Relaxed point defects in ScGa2Rh3 (P-3m1)

Each is one defect in a periodic cell, named by the atoms that it adds and removes. Nearby atoms may have rearranged, and its site needn't be the most stable one. Unless it was free, the lattice is the bulk crystal's, which may come from another functional.

One Ga vacancy (Ga23Rh36Sc12), relaxed in r2SCAN:
71
Lattice="8.6824 0 -5.279 -4.3412 7.5192 -5.279 4.3412 7.5192 5.279" pbc="T T T"
Rh 6.494 3.768 -7.916
Rh -0.014 7.519 -7.906
Rh 4.334 7.486 -7.911
Ga 4.34 5.024 -6.986
Ga 2.222 8.81 -7.03
Ga 6.454 8.798 -7.03
Rh 2.152 6.272 -6.254
Rh 6.517 6.262 -6.252
Rh 4.341 10.026 -6.226
Sc 2.17 3.77 -5.277
Sc -0.022 7.531 -5.27
Sc 4.34 7.521 -5.294
Sc 8.683 7.494 -5.27
Sc 6.511 11.277 -5.294
Sc 8.675 0.064 -5.243
Sc 6.571 3.734 -5.243
Rh 6.5 1.254 -4.298
Rh -0.009 5.013 -4.292
Rh 4.348 5.018 -4.315
Rh 8.689 5.023 -4.298
Rh -2.165 8.762 -4.298
Rh 2.162 8.769 -4.306
Rh 6.518 8.767 -4.306
Rh 4.343 12.541 -4.306
Rh 8.674 12.536 -4.315
Ga 4.351 2.515 -3.569
Ga -2.183 6.27 -3.569
Ga 2.173 6.267 -3.574
Ga 6.52 6.262 -3.572
Ga -0.007 10.021 -3.572
Ga 4.341 10.026 -3.597
Ga 8.681 10.027 -3.574
Ga 6.511 13.794 -3.572
Rh 2.187 3.771 -2.637
Rh 6.487 3.782 -2.632
Rh 0.007 7.507 -2.627
Rh 4.347 7.523 -2.643
Rh 8.69 7.531 -2.627
Rh -2.139 11.289 -2.632
Rh 2.171 11.272 -2.643
Rh 6.506 11.282 -2.643
Ga 8.689 4.95 -1.751
Ga 2.164 1.253 -1.691
Ga 0.004 5.007 -1.691
Ga 4.352 5.008 -1.707
Ga 2.172 8.761 -1.707
Ga 6.521 8.779 -1.707
Ga 10.856 8.778 -1.691
Ga -0.01 12.525 -1.707
Ga 4.331 12.536 -1.707
Rh 0 2.506 -1.055
Rh 4.335 2.504 -0.973
Rh 2.186 6.254 -0.975
Rh 6.526 6.279 -0.975
Rh 10.854 6.273 -0.973
Rh 0.004 10.006 -0.975
Rh 4.341 10.026 -0.987
Rh 8.685 10.045 -0.975
Rh 2.153 13.777 -0.975
Sc 2.119 3.721 0.036
Sc 6.514 3.76 -0.015
Sc 4.35 7.514 0.002
Sc 8.704 7.532 0.009
Sc 2.162 11.274 0.002
Rh 4.342 5.004 0.964
Rh 2.175 8.765 0.987
Rh 6.516 8.78 0.987
Ga 2.174 6.254 1.71
Ga 6.512 6.264 1.705
Ga 4.341 10.026 1.692
Rh 4.343 7.499 2.642
